Relaxed structures from a DFT study of a Si dangling bond (backed by two Ge and one Si) near the interface of HfO2/SiO2 on Si0.75Ge0.25(001) strained to Si

They can include metastable forms and reference structures, such as a clean host or a free molecule. Learned potentials proposed many of the starting structures, and made any amorphous part.

A reaction's end (Ge22H5Hf33O130Si100, charge -1), relaxed in r2SCAN:
290
Lattice="10.8885 0 0 0 10.8885 0 1.0626 -0.3853 38.1647" pbc="T T T"
O 2.763 2.812 0.048
O 8.461 7.956 0.187
Si 9.535 9.18 0.235
Si 1.505 1.831 0.335
Si 4.11 3.763 0.265
Si 2.079 7.018 0.318
Si 7.105 7.068 0.307
Si 4.031 9.447 0.325
Si 8.928 3.46 0.436
Si 7.437 1.627 0.516
Ge 7.131 4.841 0.881
Ge 2.704 0.075 1.549
Si 0.316 8.089 1.531
Si 3.161 5.452 1.638
Si 5.589 2.569 1.657
Ge 5.6 8.274 1.655
Si 8.533 10.832 1.652
Ge 10.853 2.874 1.752
H 9.011 5.861 2.28
Si 4.223 1.245 2.991
Ge 1.579 4.213 2.993
Si 9.877 6.811 3.03
Si 1.516 9.498 2.998
Ge 7.05 9.592 3.043
Si 9.778 1.286 3.136
Si 6.868 3.981 3.063
Si 4.376 6.811 3.093
Si 5.61 -0.001 4.422
Ge 2.921 2.701 4.363
Si 8.361 2.713 4.387
Ge 8.416 8.123 4.393
Si 2.942 8.181 4.376
Si 5.678 5.423 4.46
Si 0.251 5.493 4.471
Si 0.246 10.837 4.467
Si 6.984 1.378 5.739
Si 1.586 1.342 5.815
Si 4.266 4.093 5.762
Si 9.756 4.065 5.772
Si 1.6 6.845 5.78
Si 7.049 6.765 5.821
Si 4.308 9.501 5.806
Si 9.741 9.515 5.789
Ge 8.35 0.001 7.136
Ge 5.617 2.714 7.137
Si 2.976 0.017 7.171
Si 0.214 2.706 7.171
Si 8.429 5.435 7.173
Ge 2.929 5.458 7.171
Si 5.676 8.136 7.181
Ge 11.083 8.142 7.176
Si 9.74 1.349 8.537
Ge 7.01 4.096 8.546
Si 4.305 1.356 8.582
Si 1.556 4.082 8.551
Si 4.332 6.784 8.568
Si 9.736 6.779 8.596
Si 7.018 9.51 8.559
Ge 1.581 9.551 8.556
Si 5.697 0.005 9.931
Si 11.045 -0.016 9.921
Si 2.96 2.773 9.905
Si 8.373 8.164 9.944
Ge 8.363 2.677 9.959
Si 5.649 5.441 9.961
Si 11.106 5.428 9.95
Ge 2.972 8.152 9.964
Si 1.562 1.379 11.14
Si 9.709 4.095 11.288
Si 1.57 6.784 11.334
Si 6.997 6.812 11.296
Si 4.379 9.545 11.293
Si 7.007 1.318 11.402
Si 4.321 4.087 11.368
Si 9.705 9.521 11.361
Ge 2.965 0.088 12.519
Ge 11.064 2.643 12.552
Si 2.986 5.511 12.711
Ge 8.345 5.458 12.701
Si 11.105 8.159 12.692
Si 8.344 -0.046 12.806
Si 5.669 2.705 12.774
Ge 5.689 8.173 12.754
Ge 1.569 4.052 13.896
Si 1.652 9.576 13.888
Si 4.294 1.31 14.092
Si 9.774 1.302 14.074
Si 9.752 6.829 14.091
Si 6.992 4.084 14.167
Si 4.243 6.892 14.193
Ge 7.039 9.504 14.358
Si 2.645 2.481 15.242
Si 10.926 5.191 15.245
Si 0.55 0.159 15.309
Si 8.718 2.953 15.328
Si 3.263 8.748 15.367
Si 5.059 10.394 15.415
Si 5.846 5.739 15.453
Si 8.255 7.814 15.632
O 1.575 1.355 15.765
O 9.826 4.081 15.822
O 7.069 6.727 15.91
H 0.804 5.799 16.355
O 3.07 3.285 16.591
O 8.175 2.184 16.67
O 11.188 10.228 16.72
H 5.295 -0.066 16.826
O 2.477 8.631 16.843
O 5.116 5.388 16.875
O 8.9 8.062 17.133
Si 1.275 9.345 17.689
Si 2.596 3.364 18.131
O 6.477 3.54 18.075
Si 7.862 2.704 18.166
O 1.071 3.958 18.25
O 10.03 5.893 18.174
Si 5.313 4.642 18.282
Si 9.786 7.484 18.367
O 11.22 8.232 18.395
O 9.229 3.449 18.671
O 2.685 1.887 18.76
O 3.827 4.206 18.806
Si 10.504 4.473 18.817
O 1.955 10.248 18.853
O 7.455 1.48 19.118
O 5.941 5.575 19.453
Si 2.059 0.742 19.692
O 9.001 7.728 19.798
O 0.557 1.266 20.055
O 6.661 10.062 20.145
Si 7.526 0.538 20.413
O 10.727 4.724 20.39
O 9.12 0.247 20.614
O 2.917 0.558 21.046
Si 6.38 5.184 20.965
Si 10.383 1.027 21.222
O 7.824 4.527 21.239
Si 9.191 7.985 21.39
Hf 5.992 8.793 21.474
O 5.277 4.153 21.597
O 6.378 6.656 21.671
O 10.36 8.95 21.75
O 7.062 1.212 21.799
O 3.243 5.751 21.822
Hf 9.71 4.458 21.992
O 4.138 8.224 22.033
O 10.024 2.412 22.065
O 9.317 6.576 22.244
O 7.851 8.566 22.218
O 2.843 3.135 22.326
O 1.54 7.69 22.311
Si 3.88 4.359 22.351
O 11.038 0.276 22.503
Si 3.005 7.179 22.527
O 5.383 10.274 22.731
Hf 3.137 1.028 22.954
O 11.284 4.811 23.307
Hf 0.684 9.228 23.288
Hf 7.576 6.634 23.495
O 2.575 9.945 23.451
Hf 6.568 0.849 23.688
O 4.895 1.959 23.735
O 1.58 1.81 23.896
O 3.831 4.596 24.009
O 6.461 5.007 23.976
Hf 10.425 1.534 24.126
O 8.851 4.86 24.112
O 8.399 1.977 24.161
O 3.34 7.203 24.201
O 5.872 7.615 24.195
Hf 1.835 3.825 24.335
Hf 4.43 9.191 24.284
O 11.452 7.821 24.819
Hf 10.42 6.027 24.899
O 10.621 10.592 24.892
O 8.721 7.449 24.95
O 6.212 10.148 25.043
Hf 5.031 5.921 25.143
O 3.707 0.337 25.202
Hf 7.49 3.603 25.169
O 10.989 3.073 25.418
O 1.372 5.476 25.626
O 6.57 1.671 25.698
Hf 4.532 2.199 25.875
O 2.707 3.007 26.058
O 5.576 4.009 26.084
Hf 2.149 7.314 26.169
O 3.705 8.773 26.183
O 6.69 6.272 26.481
O 3.751 6.021 26.662
O 8.588 9.763 26.684
O 9.782 5.994 26.771
Hf 6.805 -0.243 26.911
Hf 8.29 7.582 26.948
Hf 10.507 10.414 26.95
O 1.44 0.773 26.998
O 1.27 9.118 27.019
O 7.986 3.76 27.056
Hf 3.006 10.475 27.056
O 9.906 1.447 27.178
Hf 0.928 2.713 27.324
O 4.677 0.89 27.498
O 6.46 8.823 27.7
Hf 6.502 4.917 28.056
O 1.944 6.907 28.223
O 9.965 7.944 28.177
O 7.25 1.133 28.343
O 10.374 3.914 28.358
Hf 8.862 2.491 28.528
O 2.229 3.79 28.473
O 4.894 3.681 28.612
Hf 3.375 5.465 28.653
O 8.017 6.171 28.707
Hf 9.95 5.853 28.922
O 5.215 6.397 29.003
O 2.764 9.731 29.011
O 10.607 10.331 29.026
Hf 0.83 8.51 29.133
Hf 5.582 1.879 29.369
O 0.903 1.874 29.488
O 7.291 3.469 29.547
Hf 5.737 8.346 29.536
O 5.389 10.512 29.815
O 3.701 1.526 30.033
O 11.07 6.94 30.266
O 9.267 1.886 30.418
Hf 2.325 2.981 30.368
O 2.868 5.117 30.527
O 7.379 8.239 30.472
Hf 10.886 0.493 30.735
Hf 3.58 10.383 30.676
O 9.538 4.675 30.908
O 4.377 8.495 31.029
O 0.928 9.372 31.03
O 5.84 2.49 31.389
Hf 7.921 3.257 31.544
O 1.924 0.875 31.739
O 1.029 3.692 31.839
Si 7.704 8.439 32.044
O 7.006 4.95 32.103
O 3.498 3.396 32.205
Si 10.557 4.523 32.151
O 9.171 7.894 32.312
Hf 11.167 7.897 32.311
O 9.871 0.093 32.415
O 2.384 7.227 32.41
O 7.444 9.984 32.412
Hf 2.509 5.199 32.62
Si 4.818 2.606 32.667
O 7.815 1.723 32.77
O 11.228 5.841 32.789
O 6.482 7.617 32.836
O 3.175 9.852 32.847
O 4.229 1.121 33.01
O 4.703 5.967 33.036
Si 8.397 0.255 33.062
Si 2.712 0.492 33.142
Si 6.354 5.959 33.148
Hf 4.04 7.974 33.114
O 9.699 3.662 33.261
O 5.423 3.315 33.999
O 11.262 8.773 34.08
O 1.869 0.814 34.439
O 7.216 5.837 34.511
O 2.48 5.189 34.57
O 8.243 0.038 34.671
Si 9.915 3.461 34.938
O 3.445 7.602 34.966
O 11.476 2.937 35.185
O 9.326 7.48 35.227
O 3.459 2.534 35.448
O 8.752 2.46 35.405
Si 5.094 2.762 35.53
O 9.521 4.915 35.529
Si 8.444 6.157 35.538
Si 10.8 8.143 35.494
O 6.155 1.505 35.602
Si 1.913 1.991 35.577
Si 2.474 6.435 35.605
Si 7.768 1.191 35.711
O 11.849 6.961 35.826
O 5.464 3.703 36.797
O 10.818 9.151 36.791
O 7.674 6.434 36.919
O 1.797 1.291 37.027
O 2.869 5.86 37.067
O 8.047 0.666 37.196
H 10.548 3.227 37.245
H 5.741 9.655 37.289
O 4.076 7.88 37.981

A reaction's end (Ge22H5Hf33O130Si100, charge -1), relaxed in r2SCAN:
290
Lattice="10.8885 0 0 0 10.8885 0 1.0626 -0.3853 38.1647" pbc="T T T"
O 2.824 2.755 0.072
O 8.262 8.171 0.137
Si 9.128 3.58 0.18
Si 4.036 3.842 0.243
Si 9.456 9.274 0.224
Si 1.567 1.748 0.344
Si 2 7.077 0.308
Si 4.07 9.405 0.316
Si 7.21 6.963 0.422
Si 7.532 1.839 0.498
Si 0.224 8.127 1.515
Ge 2.801 0.059 1.566
Si 8.488 0.053 1.64
Si 5.664 2.751 1.613
Si 3.044 5.494 1.642
Ge 5.576 8.161 1.644
Ge 10.84 2.789 1.665
Ge 8.308 5.287 1.667
Si 4.271 1.378 2.946
Si 9.76 6.743 2.932
Ge 1.493 4.178 2.951
Si 1.489 9.517 2.983
Ge 7.006 9.604 2.971
Si 9.757 1.308 3.146
Si 6.893 4.094 3.116
Si 4.306 6.796 3.116
Ge 2.885 2.733 4.341
Ge 8.379 8.132 4.334
Si 5.593 0.034 4.371
Si 8.322 2.71 4.401
Si 0.173 5.491 4.415
Si 2.883 8.191 4.373
Si 0.222 -0.043 4.465
Si 5.622 5.458 4.511
Si 6.959 1.365 5.74
Si 1.534 6.836 5.745
Si 1.559 1.359 5.8
Si 4.22 4.096 5.774
Si 9.707 4.085 5.767
Si 7.014 6.817 5.819
Si 4.263 9.541 5.765
Si 9.714 9.504 5.761
Ge 8.331 -0.008 7.125
Ge 5.583 2.708 7.129
Si 2.941 0.036 7.16
Si 11.069 2.724 7.153
Ge 2.876 5.471 7.157
Si 8.385 5.461 7.164
Ge 11.042 8.135 7.161
Si 5.634 8.185 7.162
Si 9.71 1.359 8.518
Si 1.514 4.096 8.545
Ge 6.971 4.109 8.53
Si 4.29 6.81 8.539
Ge 1.544 9.556 8.532
Si 4.271 1.363 8.581
Si 9.698 6.788 8.595
Si 6.984 9.529 8.557
Si 5.667 0.021 9.932
Si 11.013 -0.007 9.904
Ge 8.332 2.69 9.943
Si 2.924 2.785 9.896
Si 11.069 5.438 9.95
Si 5.608 5.459 9.938
Si 8.338 8.176 9.939
Ge 2.937 8.167 9.95
Si 1.53 1.386 11.129
Si 9.676 4.102 11.284
Si 1.539 6.798 11.326
Si 6.961 6.82 11.284
Si 9.674 9.536 11.35
Si 4.348 9.553 11.286
Si 6.979 1.335 11.396
Si 4.286 4.105 11.354
Ge 2.934 0.097 12.509
Ge 11.035 2.65 12.546
Si 2.955 5.525 12.704
Ge 8.309 5.466 12.693
Ge 5.659 8.181 12.748
Si 11.074 8.173 12.682
Si 8.316 -0.032 12.799
Si 5.638 2.723 12.762
Ge 1.543 4.061 13.889
Si 1.623 9.587 13.883
Si 4.265 1.321 14.077
Si 9.749 1.31 14.071
Si 9.722 6.839 14.078
Si 6.962 4.092 14.165
Si 4.216 6.899 14.191
Ge 7.015 9.513 14.35
Si 2.623 2.493 15.236
Si 10.897 5.202 15.233
Si 0.527 0.17 15.308
Si 8.692 2.961 15.324
Si 3.239 8.76 15.357
Si 5.034 10.408 15.402
Si 5.823 5.749 15.453
Si 8.235 7.823 15.629
O 1.551 1.369 15.758
O 9.796 4.094 15.811
O 7.046 6.74 15.902
H 0.774 5.813 16.342
O 3.06 3.291 16.585
O 8.161 2.189 16.67
O 11.172 10.243 16.722
H 5.267 -0.05 16.812
O 2.459 8.644 16.835
O 5.105 5.399 16.88
O 8.885 8.062 17.13
Si 1.261 9.358 17.688
Si 2.591 3.369 18.128
O 6.471 3.547 18.071
Si 7.855 2.71 18.168
O 1.065 3.964 18.243
O 10.025 5.9 18.178
Si 5.308 4.649 18.285
Si 9.776 7.491 18.366
O 11.207 8.244 18.391
O 9.225 3.455 18.665
O 2.681 1.892 18.757
O 3.822 4.209 18.804
Si 10.5 4.479 18.816
O 1.947 10.256 18.851
O 7.451 1.492 19.128
O 5.94 5.577 19.457
Si 2.06 0.748 19.694
O 8.997 7.737 19.8
O 0.561 1.274 20.063
O 6.666 10.068 20.152
Si 7.53 0.545 20.42
O 10.73 4.722 20.389
O 9.124 0.254 20.614
O 2.922 0.563 21.045
Si 6.391 5.188 20.967
Si 10.387 1.03 21.229
O 7.836 4.529 21.236
Si 9.199 7.989 21.392
Hf 6.003 8.796 21.484
O 5.29 4.156 21.601
O 6.393 6.66 21.674
O 7.07 1.215 21.809
O 3.255 5.753 21.828
O 10.374 8.948 21.75
Hf 9.72 4.46 21.997
O 4.149 8.226 22.036
O 10.031 2.415 22.072
O 9.325 6.577 22.244
O 7.863 8.572 22.226
O 2.86 3.136 22.332
O 1.553 7.691 22.317
Si 3.894 4.362 22.357
O 11.039 0.275 22.509
Si 3.018 7.182 22.534
O 5.391 10.277 22.742
Hf 3.154 1.028 22.955
O 11.298 4.81 23.311
Hf 0.695 9.229 23.293
Hf 7.59 6.637 23.502
O 2.587 9.948 23.455
Hf 6.582 0.849 23.7
O 4.909 1.958 23.748
O 1.594 1.807 23.896
O 3.845 4.6 24.013
O 6.477 5.008 23.977
Hf 10.44 1.534 24.134
O 8.866 4.862 24.117
O 8.413 1.977 24.17
O 3.355 7.207 24.208
O 5.886 7.617 24.201
Hf 1.851 3.823 24.34
Hf 4.442 9.194 24.295
O 11.468 7.822 24.826
Hf 10.436 6.026 24.905
O 10.641 10.593 24.901
O 8.74 7.45 24.954
Hf 5.048 5.92 25.147
O 6.229 10.146 25.054
O 3.723 0.331 25.214
Hf 7.506 3.604 25.176
O 11.008 3.071 25.424
O 1.39 5.476 25.63
O 6.588 1.669 25.708
Hf 4.549 2.193 25.888
O 2.725 3.005 26.061
O 5.593 4.007 26.085
Hf 2.164 7.313 26.177
O 3.723 8.769 26.195
O 6.712 6.264 26.481
O 3.768 6.021 26.667
O 8.608 9.766 26.69
O 9.802 5.993 26.778
Hf 6.822 -0.246 26.923
O 1.462 0.771 27.004
Hf 8.31 7.582 26.953
O 1.287 9.115 27.031
Hf 10.527 10.415 26.962
O 8.006 3.754 27.063
Hf 3.024 10.469 27.071
O 9.931 1.449 27.191
Hf 0.949 2.71 27.331
O 4.702 0.878 27.508
O 6.496 8.811 27.707
Hf 6.524 4.911 28.058
O 1.963 6.905 28.233
O 9.98 7.942 28.189
O 7.276 1.134 28.35
O 10.398 3.912 28.364
Hf 8.887 2.491 28.545
O 2.254 3.789 28.478
O 4.921 3.664 28.608
Hf 3.392 5.467 28.658
O 8.032 6.172 28.712
Hf 9.964 5.848 28.932
O 5.24 6.383 29.003
O 2.774 9.73 29.028
O 10.628 10.332 29.036
Hf 0.842 8.507 29.147
Hf 5.614 1.882 29.378
O 0.934 1.866 29.498
Hf 5.776 8.326 29.543
O 7.318 3.472 29.565
O 5.428 10.491 29.818
O 3.739 1.512 30.042
O 11.089 6.928 30.272
O 9.294 1.878 30.429
Hf 2.362 2.969 30.367
O 2.915 5.11 30.537
O 7.398 8.21 30.51
Hf 3.623 10.37 30.678
Hf 10.911 0.486 30.754
O 9.559 4.663 30.907
O 4.404 8.467 31.02
O 0.916 9.356 31.049
O 5.858 2.514 31.395
Hf 7.951 3.24 31.571
O 1.959 0.854 31.746
O 1.063 3.683 31.818
Si 10.584 4.494 32.142
Si 7.728 8.394 32.083
O 3.51 3.377 32.222
O 7.086 4.925 32.221
O 9.181 7.813 32.337
Hf 11.177 7.869 32.323
O 9.887 0.101 32.434
O 2.403 7.217 32.431
O 7.484 9.939 32.461
Hf 2.525 5.184 32.626
Si 4.841 2.603 32.676
O 7.801 1.686 32.766
O 11.252 5.81 32.79
O 3.226 9.835 32.835
O 6.505 7.587 32.886
O 4.271 1.11 33.018
Si 8.414 0.238 33.089
Si 2.757 0.471 33.142
O 4.737 5.938 33.061
Hf 4.086 7.95 33.103
O 9.758 3.58 33.23
Si 6.384 5.933 33.237
O 5.44 3.317 34.01
O 11.145 8.797 34.066
O 1.924 0.767 34.449
O 2.503 5.199 34.575
O 7.191 5.852 34.646
O 8.252 0.051 34.704
Si 9.971 3.418 34.928
O 3.504 7.611 34.962
O 11.509 2.865 35.201
O 8.734 2.497 35.362
O 9.633 4.919 35.402
O 9.28 7.464 35.383
O 3.476 2.531 35.462
Si 5.102 2.78 35.541
Si 10.762 8.168 35.503
O 6.167 1.535 35.648
Si 1.949 1.937 35.593
Si 8.492 6.065 35.619
Si 2.497 6.467 35.581
Si 7.785 1.222 35.728
O 0.997 7.037 35.741
O 5.436 3.766 36.793
O 10.82 9.19 36.785
O 1.886 1.201 37.027
O 2.858 5.903 37.055
O 7.861 6.003 37.106
O 8.098 0.768 37.227
H 5.788 9.601 37.279
H 11.07 5.343 37.685
H 11.241 6.066 37.774
O 4.016 7.929 37.987

A reaction's end (Ge22H5Hf33O130Si100, charge -1), relaxed in r2SCAN:
290
Lattice="10.8885 0 0 0 10.8885 0 1.0626 -0.3853 38.1647" pbc="T T T"
O 2.893 2.666 0.087
Si 4.078 3.78 0.187
O 8.337 8.093 0.163
Si 9.487 9.246 0.213
Si 1.631 1.64 0.253
Si 2.023 7.042 0.299
Si 4.104 9.364 0.308
Si 7.219 6.945 0.41
Si 7.542 1.78 0.477
Si 9.167 3.547 0.458
Si 0.269 8.118 1.507
Ge 2.849 0.019 1.564
Si 8.531 0.025 1.641
Si 5.702 2.727 1.603
Si 3.099 5.451 1.6
Ge 5.614 8.144 1.649
Ge 0.113 2.699 1.685
Ge 8.326 5.348 1.729
Si 4.321 1.336 2.942
Ge 1.574 4.162 2.953
Si 9.829 6.756 2.954
Si 1.546 9.486 2.985
Ge 7.042 9.585 2.977
Si 9.806 1.28 3.148
Si 6.938 4.05 3.128
Si 4.348 6.753 3.097
Ge 2.951 2.708 4.342
Ge 8.428 8.128 4.346
Si 5.636 0.009 4.381
Si 8.377 2.681 4.416
Si 0.23 5.463 4.412
Si 2.934 8.153 4.369
Si 5.671 5.434 4.507
Si 0.279 10.822 4.463
Si 7.005 1.338 5.75
Si 1.585 6.81 5.748
Si 1.611 1.342 5.797
Si 4.275 4.073 5.778
Si 9.759 4.067 5.771
Si 7.061 6.799 5.816
Si 4.306 9.511 5.766
Si 9.763 9.495 5.769
Ge 8.379 -0.026 7.138
Ge 5.633 2.688 7.137
Si 2.986 0.013 7.16
Si 0.231 2.705 7.156
Ge 2.927 5.449 7.161
Si 8.432 5.444 7.164
Ge 0.202 8.117 7.161
Si 5.679 8.163 7.164
Si 9.757 1.345 8.525
Si 1.562 4.077 8.55
Ge 7.017 4.094 8.535
Si 4.335 6.792 8.545
Ge 1.588 9.539 8.537
Si 4.313 1.343 8.582
Si 9.742 6.774 8.595
Si 7.028 9.508 8.562
Si 5.709 0.003 9.934
Si 11.057 -0.024 9.91
Ge 8.376 2.676 9.948
Si 2.967 2.766 9.902
Si 5.651 5.442 9.944
Si 11.113 5.423 9.95
Si 8.38 8.158 9.944
Ge 2.98 8.151 9.955
Si 1.57 1.371 11.137
Si 9.717 4.09 11.287
Si 1.579 6.783 11.328
Si 7.002 6.804 11.291
Si 4.388 9.54 11.29
Si 7.018 1.321 11.398
Si 4.327 4.09 11.359
Si 9.713 9.52 11.354
Ge 2.975 0.084 12.517
Ge 11.071 2.636 12.55
Si 2.993 5.511 12.707
Ge 8.349 5.451 12.7
Si 11.113 8.157 12.686
Si 8.353 -0.046 12.801
Si 5.677 2.709 12.768
Ge 5.696 8.167 12.752
Ge 1.576 4.052 13.891
Si 1.658 9.575 13.885
Si 4.301 1.313 14.087
Si 9.779 1.299 14.075
Si 9.758 6.828 14.085
Si 6.996 4.081 14.172
Si 4.248 6.892 14.194
Ge 7.048 9.501 14.352
Si 2.653 2.486 15.243
Si 10.932 5.191 15.241
Si 0.557 0.157 15.307
Si 8.721 2.948 15.335
Si 3.269 8.753 15.367
Si 5.069 10.397 15.408
Si 5.85 5.741 15.459
Si 8.267 7.814 15.634
O 1.583 1.355 15.749
O 9.83 4.08 15.808
O 7.079 6.728 15.897
H 0.811 5.799 16.348
O 3.068 3.291 16.591
O 8.187 2.179 16.677
O 11.197 10.23 16.715
H 5.311 -0.063 16.817
O 2.488 8.644 16.841
O 5.119 5.402 16.878
O 8.912 8.065 17.128
Si 1.285 9.355 17.696
O 6.488 3.553 18.047
Si 2.599 3.371 18.138
Si 7.868 2.711 18.175
O 10.038 5.902 18.171
O 1.077 3.972 18.25
Si 5.324 4.65 18.287
Si 9.795 7.492 18.375
O 11.232 8.237 18.388
O 9.237 3.46 18.664
O 2.684 1.894 18.759
O 3.837 4.21 18.801
Si 10.51 4.485 18.829
O 1.961 10.263 18.852
O 7.446 1.501 19.133
O 5.955 5.577 19.454
Si 2.062 0.753 19.706
O 9.014 7.748 19.798
O 0.558 1.274 20.06
O 6.655 10.081 20.163
Si 7.523 0.555 20.431
O 10.731 4.738 20.396
O 9.12 0.269 20.615
Si 6.392 5.206 20.976
O 2.921 0.574 21.054
Si 10.384 1.044 21.233
O 7.834 4.542 21.24
Si 9.202 8.009 21.395
Hf 5.989 8.82 21.51
O 5.283 4.18 21.605
O 6.393 6.682 21.668
O 10.377 8.968 21.747
O 7.066 1.229 21.816
O 3.246 5.773 21.834
Hf 9.716 4.478 22.011
O 4.131 8.244 22.001
O 10.03 2.433 22.067
O 9.324 6.597 22.243
O 7.866 8.593 22.224
O 2.859 3.153 22.334
O 1.541 7.705 22.333
Si 3.887 4.383 22.364
O 11.035 0.294 22.513
Si 3.013 7.206 22.536
O 5.369 10.308 22.756
Hf 3.155 1.047 22.968
O 11.294 4.83 23.314
Hf 0.691 9.25 23.303
Hf 7.588 6.669 23.505
O 2.582 9.966 23.465
Hf 6.577 0.873 23.713
O 4.903 1.984 23.756
O 1.591 1.826 23.9
O 3.836 4.625 24.018
O 6.472 5.042 23.98
Hf 10.434 1.554 24.141
O 8.861 4.887 24.114
O 8.409 2.001 24.17
O 3.356 7.241 24.21
O 5.878 7.655 24.181
Hf 1.844 3.843 24.349
Hf 4.432 9.231 24.325
O 11.464 7.852 24.841
Hf 10.431 6.056 24.907
O 10.634 10.613 24.903
O 8.732 7.48 24.954
Hf 5.04 5.952 25.148
O 6.231 10.172 25.062
O 3.725 0.35 25.226
Hf 7.498 3.631 25.179
O 11.001 3.089 25.425
O 1.382 5.502 25.634
O 6.583 1.699 25.712
Hf 4.542 2.221 25.896
O 2.718 3.028 26.067
O 5.585 4.037 26.078
Hf 2.162 7.334 26.193
O 3.722 8.794 26.219
O 6.69 6.311 26.482
O 3.761 6.038 26.673
O 8.601 9.788 26.696
O 9.785 6.022 26.771
Hf 6.822 -0.215 26.935
O 1.458 0.789 27.002
Hf 8.3 7.614 26.961
O 1.294 9.139 27.049
Hf 10.523 10.436 26.966
O 7.992 3.794 27.063
Hf 3.019 10.491 27.11
O 9.916 1.467 27.197
Hf 0.94 2.73 27.342
O 4.7 0.909 27.516
O 6.475 8.861 27.741
Hf 6.511 4.953 28.06
O 1.964 6.929 28.246
O 9.981 7.972 28.182
O 10.389 3.942 28.343
O 7.268 1.163 28.357
O 2.238 3.814 28.485
Hf 8.878 2.526 28.552
O 4.905 3.713 28.599
Hf 3.39 5.481 28.674
O 8.021 6.215 28.7
Hf 9.952 5.874 28.925
O 5.217 6.432 29.021
O 10.628 10.352 29.031
O 2.781 9.782 29.072
Hf 0.845 8.533 29.156
Hf 5.593 1.911 29.37
O 0.908 1.895 29.473
O 7.297 3.505 29.555
Hf 5.721 8.386 29.572
O 5.409 10.551 29.863
O 3.707 1.561 30.024
O 11.071 6.952 30.271
O 9.285 1.92 30.432
Hf 2.325 2.988 30.376
O 7.342 8.226 30.529
O 2.898 5.11 30.552
Hf 10.899 0.508 30.742
O 9.515 4.723 30.836
Hf 3.609 10.446 30.757
O 4.378 8.54 31.092
O 0.891 9.371 31.052
O 5.83 2.541 31.372
Hf 7.902 3.265 31.576
O 1.912 0.884 31.739
O 0.998 3.705 31.807
Si 10.52 4.537 32.085
Si 7.666 8.394 32.106
O 7.016 4.954 32.221
O 3.477 3.383 32.266
Hf 11.121 7.884 32.309
O 9.85 0.042 32.372
O 2.344 7.218 32.415
O 9.127 7.821 32.352
O 7.423 9.933 32.504
Hf 2.477 5.184 32.638
O 7.78 1.667 32.73
Si 4.815 2.579 32.66
O 11.187 5.827 32.777
O 4.236 1.058 32.867
O 6.443 7.593 32.906
O 3.096 9.86 32.92
Si 8.401 0.226 33.055
O 9.591 3.644 33.117
O 4.653 5.958 33.108
Hf 3.971 7.987 33.147
Si 2.676 0.534 33.192
Si 6.303 5.947 33.245
O 5.517 3.223 33.978
O 11.142 8.705 34.106
O 1.876 0.973 34.454
O 2.383 5.177 34.586
O 8.365 0.064 34.681
O 7.088 5.863 34.673
Si 9.828 3.419 34.805
O 3.332 7.601 34.99
O 11.234 2.733 35.068
O 8.549 2.6 35.347
O 9.547 4.924 35.342
O 3.634 2.297 35.408
O 9.184 7.478 35.411
Si 5.175 2.657 35.504
Si 10.696 8.116 35.532
Si 8.417 6.058 35.6
Si 2.369 6.424 35.611
Si 7.817 1.199 35.691
O 6.201 1.389 35.653
Si 1.943 2.131 35.733
O 11.743 6.936 35.89
H 1.933 3.348 36.575
O 5.524 3.665 36.762
O 10.781 9.182 36.784
O 1.962 0.978 36.993
O 2.814 5.871 37.072
O 7.845 5.965 37.123
O 8.216 0.752 37.185
H 10.643 3.607 37.281
H 5.831 9.561 37.278
O 4.062 7.878 37.986
